Crystal record: LaSnSbO6 (P-31c)

LaSnSbO6 was built from LaSnSbO6 (P312; itself a constructed crystal) by rearranging the Sn and Sb atoms into a pattern of space group P-31c.

Method
Structure relaxed by HSE06 in the program VASP. Also run on that structure: LAK (VASP). Relaxed separately: r2SCAN (VASP) and the machine-learned potential MACE-MPA-0.

Computing times, on virtual CPUs of a shared AMD EPYC server
Method | k-points | One run
HSE06 (VASP) | 4×4×2 | 26 min on 16 CPUs
r2SCAN (VASP) | 5×5×2 | 6 min on 4 CPUs
LAK (VASP) | 5×5×2 | 9.3 min on 2 CPUs
TM (VASP) | 5×5×2 | 3.4 min on 6 CPUs
HSE12 (VASP) | 3×3×1 | 4.6 min on 8 CPUs
HSE06+BSE (VASP) | 5×5×2 | 19 min on 16 CPUs
MACE-MPA-0 | n/a | under 1 s on 1 CPU
One run is the wall time to compute the 18-atom cell from scratch, at fixed geometry with those k-points, plus any analysis of its bands, orbitals and charges, which differs between methods. Semilocal runs correct the energies, forces and stresses of HSE06 (VASP) for a coarse k-mesh, and a single run's time leaves them out. The time of a method with +BSE in its name includes its semilocal bands and screening, but not the run whose gap it borrows.

Spin-orbit coupling is left out of the properties listed below, though the crystal holds Sb. The HSE06 k-mesh is coarse, which can put its gap about 0.1 eV off.

Structure
data_LaSnSbO6
_symmetry_space_group_name_H-M 'P-31c'
_symmetry_Int_Tables_number 163
_cell_length_a 5.336
_cell_length_b 5.336
_cell_length_c 10.395
_cell_angle_alpha 90
_cell_angle_beta 90
_cell_angle_gamma 120
loop_
_atom_site_label
_atom_site_fract_x
_atom_site_fract_y
_atom_site_fract_z
O1 0.3722 0.0107 0.1433
Sn1 0.3333 0.6667 0.25
Sb1 0.6667 0.3333 0.25
La1 0 0 0

La has 6 O at 2.46 Å; Sn has 6 O at 2.06 Å; Sb has 6 O at 1.99 Å.

Stability
At 0 K, MACE-MPA-0 finds no imaginary vibration in a supercell of 72 atoms.

Properties
Property | HSE06 | r2SCAN | MACE-MPA-0 | LAK
Band gap (eV) | 5.10 | 3.96 | n/a | 4.25
Formation energy (eV/atom) | −2.254 | −2.413 | −2.329 | n/a
Volume per atom (Å³) | 14.24 | 14.30 | 14.61 | n/a
Bulk modulus (GPa) | n/a | n/a | 124 | n/a
Harmonic-mean electron mass (m_e) | n/a | 0.454 | n/a | 0.439

In HSE06 the gap is indirect; the valence edge is mainly O p; the conduction edge is mainly O s, O p and Sb s. Excitons were added by the Bethe-Salpeter equation (HSE06+BSE, in VASP), on r2SCAN bands moved rigidly to the gap of HSE06. The equation's k-mesh and limited bands can put its refractive index 5% off, or 10% near the absorption edge. HSE06's gap is often 1 to 3 eV too narrow in a wide-gap crystal, and about 1 eV in a thin film, which puts the excitons too low by as much, and an index up to 15% too high. In HSE06+BSE, the mean refractive index at 589 nm is 1.91.